Relaxed point defects in Zr2MoO6 (P-1)

Each is one defect in a periodic cell, named by the atoms that it adds and removes. Nearby atoms may have rearranged, and its site needn't be the most stable one. Unless it was free, the lattice is the bulk crystal's, which may come from another functional.

One Mo vacancy (Mo8O54Zr18, net moment 12 μB), relaxed in r2SCAN+U:
80
Lattice="9.9975 -0.0014 -0.0032 4.9085 6.0395 7.5363 14.6785 5.9029 22.6051" pbc="T T T"
Zr 8.352 1.996 2.543
Zr 11.594 1.998 2.534
Zr 4.979 2.074 2.595
O 3.338 2.057 3.998
O 6.61 2.059 4.004
O 9.978 2.033 4.082
O 8.356 4.794 6.041
O 11.571 4.815 6.028
O 6.689 2.832 6.659
O 9.987 2.788 6.659
O 13.265 2.841 6.661
Mo 4.909 2.012 7.512
Mo 8.223 6.013 7.557
O 7.002 5.113 8.433
O 9.872 5.151 8.356
O 12.726 5.104 8.48
O 14.859 3.376 9.034
O 8.219 3.093 9.169
O 11.496 3.075 9.177
Zr 13.194 3.948 10.147
Zr 16.531 3.943 10.138
Zr 9.872 3.967 10.089
O 13.177 5.94 11.004
O 16.568 5.936 10.983
O 9.877 5.958 10.998
O 14.872 4.036 11.537
O 8.229 4.006 11.561
O 11.502 4.008 11.567
Zr 8.223 6.014 12.45
Zr 11.524 6.016 12.464
Zr 14.874 6.008 12.46
O 13.2 6.746 13.468
O 16.574 6.741 13.463
O 9.871 6.801 13.475
O 11.507 4.816 14.175
O 18.264 4.784 14.158
O 14.884 4.871 14.187
Mo 13.147 3.991 15.048
Mo 16.478 3.986 15.046
Mo 13.148 7.974 15.074
Mo 16.479 7.969 15.073
O 14.741 7.089 15.934
O 18.118 7.144 15.946
O 11.361 7.176 15.963
O 19.755 5.159 16.646
O 13.051 5.218 16.659
O 16.425 5.215 16.653
Zr 18.101 5.945 17.658
Zr 21.403 5.946 17.671
Zr 14.752 5.952 17.661
O 14.753 7.924 18.584
O 18.123 7.952 18.554
O 21.397 7.955 18.56
O 13.057 6.024 19.138
O 16.449 6.02 19.117
O 19.748 6.002 19.122
Zr 13.094 8.017 19.983
Zr 16.431 8.012 19.974
Zr 19.754 7.994 20.032
O 18.13 8.885 20.944
O 21.406 8.867 20.952
O 14.766 8.584 21.087
O 16.898 6.856 21.641
O 22.623 6.847 21.687
O 19.754 6.81 21.764
Mo 21.402 5.947 22.564
Mo 14.719 9.949 22.612
O 16.36 9.119 23.46
O 22.937 9.128 23.462
O 19.638 9.172 23.462
O 18.054 7.144 24.092
O 21.27 7.166 24.08
O 24.647 7.235 24.257
O 19.648 9.927 26.039
O 23.016 9.901 26.117
O 26.287 9.903 26.123
Zr 24.647 9.886 27.525
Zr 18.031 9.962 27.587
Zr 21.273 9.964 27.578
O 19.657 10.628 28.468
